Relaxed crystal structures

YUPt6 (P4/mmm), relaxed in r2SCAN:
{"group": "P4/mmm", "cell": {"a": 4.121, "c": 8.234}, "sites": [["Y", "1a", 0, 0, 0], ["U", "1b", 0, 0, 0.5], ["Pt", "1c", 0.5, 0.5, 0], ["Pt", "1d", 0.5, 0.5, 0.5], ["Pt", "4i", 0, 0.5, 0.2522]]}

Mn3Pt12In (P4/mmm), relaxed in r2SCAN:
{"group": "P4/mmm", "cell": {"a": 3.936, "c": 15.751}, "sites": [["Mn", "1a", 0, 0, 0], ["Mn", "2g", 0, 0, 0.2467], ["Pt", "1c", 0.5, 0.5, 0], ["Pt", "1d", 0.5, 0.5, 0.5], ["Pt", "2h", 0.5, 0.5, 0.2463], ["Pt", "4i", 0, 0.5, 0.1231], ["Pt", "4i", 0, 0.5, 0.3687], ["In", "1b", 0, 0, 0.5]]}

Mn3Pt12In (Im-3m), relaxed in r2SCAN:
{"group": "Im-3m", "cell": {"a": 7.877}, "sites": [["In", "2a", 0, 0, 0], ["Mn", "6b", 0, 0.5, 0.5], ["Pt", "24h", 0, 0.2527, 0.2527]]}
